Relaxed structures from a DFT study of interstitial O in amorphous In-Ga-Zn oxide (In:Ga:Zn = 1:2:1)

They can include metastable forms and reference structures, such as a clean host or a free molecule. Learned potentials proposed many of the starting structures, and made any amorphous part.

A periodic cell (Ga36In18O100Zn18, charge -2), relaxed in r2SCAN:
172
Lattice="12.8828 0 0 0 12.8828 0 0 0 12.8828" pbc="T T T"
O 11.406 0.084 0.033
O 3.632 5.65 0.27
O 3.318 2.698 0.491
Ga 1.167 9.197 0.607
Zn 4.679 1.283 0.841
O 12.814 5.193 0.759
Ga 4.738 7.043 0.941
In 1.754 6.343 1.002
O 9.448 6.823 0.991
O 6.53 6.821 1.243
In 10.935 8.227 1.335
O 10.394 10.229 1.272
O 8.784 1.874 1.366
Ga 9.271 3.659 1.372
In 8.342 10.808 1.448
Ga 2.291 11.964 1.376
O 6.681 12.294 1.422
Zn 12.326 1.023 1.515
O 2.439 10.154 1.5
Ga 6.228 3.957 1.602
Ga 5.187 11.221 1.583
O 6.063 2.139 1.81
O 0.272 8.062 1.782
O 3.964 12.59 1.846
O 3.285 7.462 2.032
O 7.856 4.492 2.219
O 1.065 0.068 2.262
Zn 3.244 3.748 2.299
Zn 8.056 6.501 2.388
Ga 7.458 0.932 2.461
O 10.731 3.877 2.454
Ga 12.601 4.415 2.46
O 5.3 9.67 2.483
O 4.933 4.696 2.742
O 1.746 4.941 2.651
O 0.077 2.617 2.83
Zn 3.438 9.128 2.913
O 8.165 9.329 2.982
O 8.656 12.354 2.999
O 11.356 0.509 3.207
Ga 1.441 1.543 3.445
O 11.089 8.143 3.449
O 3.108 2.23 3.478
Ga 0.015 8.556 3.577
Ga 6.512 9.055 3.846
O 0.744 10.176 3.943
O 6.476 0.767 4.05
In 10.8 2.394 3.982
O 12.356 5.407 4.04
Zn 12.789 11.906 4.003
Zn 4.648 1.265 4.13
O 8.858 6.304 4.085
Ga 10.067 12.369 4.117
O 8.686 2.523 4.159
Ga 5.172 5.7 4.268
O 5.475 7.54 4.29
Zn 8.317 4.358 4.45
O 11.023 10.868 4.376
Zn 10.774 6.359 4.484
In 1.541 5.659 4.614
In 9.608 9.332 4.615
O 1.031 7.653 4.843
O 3.382 9.528 4.823
O 0.752 0.664 4.887
O 5.927 10.56 4.914
O 3.528 12.667 5.015
O 6.588 5.047 5.289
O 3.569 5.916 5.262
O 7.654 8.726 5.486
Ga 4.246 11.048 5.46
O 9.919 0.629 5.617
In 7.802 1.141 5.584
O 1.49 3.894 5.775
O 11.361 2.929 5.91
In 1.423 9.489 5.888
O 4.859 2.091 6.017
O 10.246 7.748 5.999
In 4.151 7.838 6.023
Ga 1.994 0.132 6.114
In 8.15 6.754 6.105
O 8.954 11.012 6.118
Ga 7.164 10.706 6.237
O 9.22 4.933 6.272
Zn 6.196 3.598 6.593
O 1.194 11.462 6.555
In 3.199 3.282 6.845
Ga 0.047 3.463 6.817
O 6.595 12.566 6.785
Ga 11.175 1.193 6.99
Ga 4.757 0.543 7.113
O 7.601 2.471 7.167
O 12.612 9.244 7.155
O 2.928 8.97 7.345
O 4.229 11.492 7.287
O 2.808 1.174 7.433
O 0.09 1.689 7.444
Ga 10.098 3.982 7.524
O 5.508 7.273 7.476
Ga 11.023 8.412 7.495
O 4.777 4.235 7.665
O 11.243 12.31 7.693
O 11.91 4.687 7.808
Ga 9.653 11.386 7.783
O 6.842 10.041 7.916
O 10.133 2.21 8.159
O 8.13 7.268 8.218
In 12.809 11.055 8.197
O 1.913 3.764 8.507
Ga 6.637 8.339 8.457
O 10.217 9.774 8.53
Zn 5.234 5.715 8.671
Ga 3.225 10.287 8.668
O 5.455 0.89 8.887
In 8.271 1.616 8.922
In 6.175 11.722 8.941
O 11.084 7.289 8.979
O 8.548 12.385 8.964
In 1.244 1.683 9.164
O 9.473 4.636 9.22
O 1.759 11.301 9.176
Ga 12.008 5.738 9.315
Ga 8.401 6.071 9.592
Ga 2.28 5.075 9.737
O 0.896 6.384 9.651
O 6.713 5.39 9.939
O 3.797 6.121 9.948
O 4.416 11.034 9.877
O 5.92 8.454 10.139
O 2.86 8.834 10.062
O 12.834 0.027 10.214
O 0.028 9.428 10.155
Ga 4.541 1.592 10.315
O 12.684 2.728 10.295
Ga 1.233 8.06 10.447
O 2.748 1.302 10.514
In 10.875 8.781 10.483
O 7.695 2.608 10.627
O 4.683 3.4 10.593
Ga 4.227 7.765 10.665
Zn 9.704 3.489 10.806
O 6.964 11.086 10.76
Zn 8.863 11.446 10.765
Ga 6.466 3.895 10.972
O 11.501 5.189 10.996
O 10.183 1.669 11.126
O 8.916 6.94 11.143
In 0.919 11.308 11.065
O 10.55 10.689 11.163
Ga 11.964 1.251 11.287
O 2.104 4.326 11.413
Zn 3.924 11.907 11.484
Ga 6.115 9.608 11.735
O 5.148 0.68 11.839
In 0.097 3.995 11.937
Ga 3.87 4.1 12.2
Ga 10.28 6.097 12.212
O 11.339 7.705 12.219
Zn 2.044 1.549 12.325
O 1.56 7.847 12.292
O 4.829 8.161 12.341
Zn 6.7 12.451 12.267
O 2.248 12.356 12.419
O 9.588 4.358 12.578
O 8.634 12.174 12.582
O 5.853 4.214 12.693
O 5.073 10.875 12.657
Zn 9.512 0.961 12.779
O 0.208 2.017 12.782
Zn 7.819 7.501 12.775
O 7.609 9.392 12.812
O 0.092 10.543 12.834
Ga 11.18 11.164 12.822

A periodic cell (Ga36In18O100Zn18, charge -2), relaxed in HSE06:
172
Lattice="12.8828 0 0 0 12.8828 0 0 0 12.8828" pbc="T T T"
O 11.408 0.079 0.053
O 3.635 5.632 0.271
O 3.314 2.688 0.483
Ga 1.154 9.194 0.601
Zn 4.674 1.278 0.832
O 12.862 5.184 0.764
Ga 4.747 7.021 0.928
In 1.775 6.34 1.004
O 9.458 6.822 0.999
O 6.53 6.814 1.266
In 10.924 8.235 1.328
O 10.386 10.226 1.26
O 8.788 1.875 1.369
Ga 9.287 3.652 1.373
Ga 2.284 11.952 1.358
O 6.681 12.281 1.424
Zn 12.335 1.028 1.523
O 2.419 10.147 1.502
In 8.345 10.809 1.45
Ga 6.232 3.948 1.59
Ga 5.187 11.214 1.576
O 6.069 2.131 1.784
O 0.251 8.073 1.775
O 3.957 12.572 1.814
O 3.297 7.461 2.01
O 7.862 4.474 2.201
O 1.073 0.064 2.252
Zn 3.252 3.747 2.305
Ga 7.456 0.927 2.443
O 10.762 3.86 2.432
Zn 8.078 6.46 2.389
Ga 12.631 4.412 2.457
O 5.305 9.693 2.51
O 4.946 4.69 2.734
O 1.765 4.955 2.664
O 0.109 2.619 2.825
Zn 3.453 9.122 2.9
O 8.166 9.366 3.002
O 8.668 12.37 2.978
O 11.362 0.54 3.232
Ga 1.456 1.529 3.432
O 11.081 8.165 3.44
O 3.118 2.217 3.466
Ga 0.008 8.563 3.567
Ga 6.523 9.058 3.863
O 6.501 0.809 4.046
In 10.818 2.422 3.976
O 12.367 5.4 4.032
O 0.73 10.171 3.957
Zn 12.788 11.907 4.027
Zn 4.657 1.268 4.149
O 8.884 6.277 4.098
Ga 10.064 12.398 4.109
O 8.728 2.547 4.186
Ga 5.173 5.709 4.254
O 5.484 7.546 4.293
O 11.004 10.891 4.372
Zn 8.313 4.362 4.491
Zn 10.801 6.389 4.451
In 1.543 5.667 4.617
In 9.607 9.354 4.621
O 1.006 7.65 4.837
O 3.385 9.519 4.82
O 0.784 0.661 4.883
O 5.934 10.54 4.948
O 3.554 12.65 5.008
O 3.564 5.954 5.229
O 6.57 5.034 5.271
O 7.678 8.704 5.482
Ga 4.25 11.03 5.467
O 9.893 0.611 5.639
In 7.814 1.166 5.578
O 1.488 3.933 5.813
O 11.367 2.923 5.9
In 1.429 9.472 5.877
O 4.834 2.08 6.031
In 4.159 7.839 6.013
O 10.273 7.77 6
Ga 2.028 0.121 6.097
In 8.213 6.775 6.113
O 8.956 10.989 6.138
O 9.18 4.932 6.331
Ga 7.164 10.748 6.257
O 1.222 11.454 6.523
Zn 6.162 3.603 6.578
Ga 0.029 3.477 6.815
O 6.603 12.576 6.787
In 3.172 3.256 6.87
Ga 11.158 1.218 6.989
Ga 4.763 0.534 7.117
O 7.55 2.453 7.166
O 12.628 9.264 7.156
O 2.931 8.979 7.325
O 4.23 11.497 7.284
O 2.795 1.166 7.43
O 0.067 1.718 7.463
O 5.474 7.299 7.495
Ga 11.043 8.432 7.499
Ga 10.086 4.009 7.574
O 4.735 4.255 7.627
O 11.254 12.33 7.687
O 11.898 4.694 7.821
Ga 9.667 11.399 7.783
O 6.834 10.047 7.917
O 10.096 2.224 8.146
In 12.827 11.091 8.137
O 8.116 7.261 8.225
Ga 6.634 8.343 8.448
O 1.913 3.755 8.529
O 10.244 9.793 8.531
Zn 5.211 5.715 8.652
Ga 3.205 10.274 8.665
O 5.439 0.86 8.895
In 8.243 1.604 8.895
In 6.145 11.7 8.949
O 11.103 7.314 8.983
O 8.559 12.393 8.959
In 1.214 1.711 9.176
O 1.732 11.28 9.166
O 9.483 4.655 9.261
Ga 12.011 5.756 9.325
Ga 8.37 6.065 9.602
O 0.906 6.385 9.645
Ga 2.28 5.073 9.744
O 6.694 5.357 9.907
O 4.391 11.025 9.868
O 3.797 6.112 9.958
O 2.873 8.81 10.05
O 5.93 8.457 10.135
O 12.837 0.05 10.231
O 0.059 9.415 10.18
Ga 4.518 1.569 10.315
O 12.666 2.744 10.31
O 2.726 1.302 10.5
Ga 1.254 8.047 10.458
In 10.927 8.814 10.474
O 7.685 2.607 10.592
O 4.674 3.371 10.597
Ga 4.246 7.757 10.652
Zn 9.662 3.467 10.826
O 6.959 11.082 10.751
Zn 8.863 11.461 10.761
Ga 6.448 3.88 10.956
O 11.535 5.234 11.015
In 0.892 11.313 11.048
O 10.182 1.662 11.147
O 8.862 6.891 11.169
O 10.552 10.698 11.165
Ga 11.959 1.264 11.302
O 2.1 4.323 11.415
Zn 3.922 11.879 11.494
Ga 6.129 9.595 11.734
O 5.132 0.657 11.83
In 0.097 4.005 11.94
Ga 3.863 4.085 12.198
Ga 10.263 6.103 12.198
O 11.29 7.729 12.211
Zn 2.034 1.54 12.316
O 1.56 7.841 12.303
O 4.855 8.132 12.327
Zn 6.688 12.427 12.268
O 2.235 12.333 12.401
O 9.62 4.352 12.586
O 8.624 12.166 12.582
O 5.853 4.204 12.68
O 5.08 10.85 12.656
Zn 9.52 0.938 12.798
O 0.201 2.023 12.776
Zn 7.813 7.497 12.797
O 7.606 9.391 12.824
O 0.088 10.539 12.819
Ga 11.181 11.164 12.823
